Relaxed crystal structures

CeScO3 (Pnma), relaxed in r2SCAN+U:
{"group": "Pnma", "cell": {"a": 5.808, "b": 8.049, "c": 5.626}, "sites": [["Ce", "4c", 0.0527, 0.25, 0.4877], ["Sc", "4a", 0, 0, 0], ["O", "4c", 0.4623, 0.25, 0.6045], ["O", "8d", 0.201, 0.5546, 0.6999]]}

CeLuO3 (Pnma), relaxed in r2SCAN+U:
{"group": "Pnma", "cell": {"a": 5.998, "b": 8.332, "c": 5.778}, "sites": [["Ce", "4c", 0.0478, 0.25, 0.4866], ["Lu", "4a", 0, 0, 0], ["O", "4c", 0.4457, 0.25, 0.6244], ["O", "8d", 0.1928, 0.5648, 0.6901]]}

CeTh2O6 (P-3m1), relaxed in r2SCAN+U:
{"group": "P-3m1", "cell": {"a": 3.929, "c": 9.596}, "sites": [["Ce", "1a", 0, 0, 0], ["Th", "2d", "1/3", "2/3", 0.3297], ["O", "2c", 0, 0, 0.2446], ["O", "2d", "1/3", "2/3", 0.0793], ["O", "2d", "1/3", "2/3", 0.5849]]}

CeU2O6 (P-3m1), relaxed in r2SCAN+U:
{"group": "P-3m1", "cell": {"a": 3.887, "c": 9.373}, "sites": [["Ce", "1a", 0, 0, 0], ["U", "2d", "1/3", "2/3", 0.3336], ["O", "2c", 0, 0, 0.2623], ["O", "2d", "1/3", "2/3", 0.0951], ["O", "2d", "1/3", "2/3", 0.5803]]}

CeU2O7 (Cm), relaxed in r2SCAN+U:
{"group": "Cm", "cell": {"a": 6.614, "b": 11.634, "c": 6.79, "beta": 107.13}, "sites": [["Ce", "4b", 0, 0.3286, 0], ["U", "2a", 0.0282, 0, 0.0182], ["U", "2a", 0.4911, 0, 0.4976], ["U", "4b", 0.0269, 0.1688, 0.4894], ["O", "4b", 0.1194, 0.3283, 0.3843], ["O", "2a", 0.7044, 0, 0.8171], ["O", "4b", 0.127, 0.1445, 0.8813], ["O", "2a", 0.8818, 0, 0.4833], ["O", "4b", 0.4008, 0.2037, 0.6536], ["O", "2a", 0.4385, 0, 0.1069], ["O", "4b", 0.8499, 0.1676, 0.1123], ["O", "2a", 0.2797, 0, 0.6521], ["O", "4b", 0.2069, 0.1065, 0.3004]]}

Ce2O3 (P-3m1), relaxed in r2SCAN+U:
{"group": "P-3m1", "cell": {"a": 3.877, "c": 6.09}, "sites": [["Ce", "2d", "1/3", "2/3", 0.2458], ["O", "2d", "1/3", "2/3", 0.6457], ["O", "1a", 0, 0, 0]]}

Ce2U5O13 (R-3m), relaxed in r2SCAN+U:
{"group": "R-3m", "cell": {"a": 3.854, "c": 66.423}, "sites": [["Ce", "6c", 0, 0, 0.3561], ["U", "6c", 0, 0, 0.263], ["U", "6c", 0, 0, 0.1184], ["U", "3b", 0, 0, 0.5], ["O", "3a", 0, 0, 0], ["O", "6c", 0, 0, 0.3001], ["O", "6c", 0, 0, 0.392], ["O", "6c", 0, 0, 0.0823], ["O", "6c", 0, 0, 0.2269], ["O", "6c", 0, 0, 0.4637], ["O", "6c", 0, 0, 0.1547]]}

Ce2Yb7O10 (P2/m), relaxed in r2SCAN+U:
{"group": "P2/m", "cell": {"a": 7.642, "b": 4.772, "c": 7.712, "beta": 90.08}, "sites": [["Ce", "2n", 0.2869, 0.5, 0.094], ["Yb", "2n", 0.9049, 0.5, 0.2974], ["Yb", "1h", 0.5, 0.5, 0.5], ["Yb", "2m", 0.1961, 0, 0.3927], ["Yb", "2m", 0.6141, 0, 0.2038], ["O", "1b", 0, 0.5, 0], ["O", "1g", 0.5, 0, 0.5], ["O", "2m", 0.3279, 0, 0.1075], ["O", "2m", 0.8954, 0, 0.3265], ["O", "2n", 0.198, 0.5, 0.4033], ["O", "2n", 0.6106, 0.5, 0.2131]]}

Ce2U5O13 (P1), relaxed in r2SCAN+U:
{"group": "P1", "cell": {"a": 6.743, "b": 6.816, "c": 6.786, "alpha": 99.74, "beta": 99.49, "gamma": 100.12}, "sites": [["U", "1a", 0.985, 0.985, 0.985], ["U", "1a", 0.5964, 0.2865, 0.1407], ["U", "1a", 0.1433, 0.598, 0.2852], ["U", "1a", 0.2879, 0.1441, 0.5984], ["Ce", "1a", 0.7052, 0.8596, 0.4281], ["Ce", "1a", 0.8603, 0.4274, 0.7042], ["U", "1a", 0.4315, 0.7077, 0.8582], ["O", "1a", 0.8431, 0.5584, 0.3794], ["O", "1a", 0.3721, 0.8377, 0.5617], ["O", "1a", 0.5549, 0.3834, 0.8441], ["O", "1a", 0.9622, 0.0971, 0.68], ["O", "1a", 0.1157, 0.6782, 0.9526], ["O", "1a", 0.668, 0.9468, 0.0934], ["O", "1a", 0.7267, 0.7379, 0.7453], ["O", "1a", 0.5706, 0.1944, 0.4375], ["O", "1a", 0.4375, 0.573, 0.1935], ["O", "1a", 0.2075, 0.4441, 0.58], ["O", "1a", 0.9368, 0.3097, 0.0696], ["O", "1a", 0.0682, 0.9398, 0.3032], ["O", "1a", 0.3168, 0.0609, 0.9367]]}

Ce2U5O13 (C2), relaxed in r2SCAN+U:
{"group": "C2", "cell": {"a": 27.521, "b": 5.568, "c": 3.9, "beta": 97.64}, "sites": [["Ce", "4c", 0.1436, 0, 0.1457], ["U", "2a", 0, 0.9633, 0], ["U", "4c", 0.0768, 0.5061, 0.5634], ["U", "4c", 0.2156, 0.5037, 0.7122], ["O", "2b", 0, 0.7522, 0.5], ["O", "4c", 0.0561, 0.2497, 0.0895], ["O", "4c", 0.07, 0.7392, 0.0689], ["O", "4c", 0.1367, 0.2597, 0.6475], ["O", "4c", 0.1428, 0.735, 0.6349], ["O", "4c", 0.2132, 0.2653, 0.2359], ["O", "4c", 0.2174, 0.7555, 0.1979]]}

CeU2O6 (C2/c), relaxed in r2SCAN+U:
{"group": "C2/c", "cell": {"a": 6.68, "b": 11.574, "c": 6.708, "beta": 109.46}, "sites": [["Ce", "4e", 0, 0.0834, 0.25], ["U", "4e", 0, 0.4164, 0.25], ["U", "4e", 0, 0.7495, 0.25], ["O", "8f", 0.135, 0.0868, 0.6306], ["O", "8f", 0.1191, 0.4158, 0.6248], ["O", "8f", 0.1225, 0.7486, 0.6197]]}
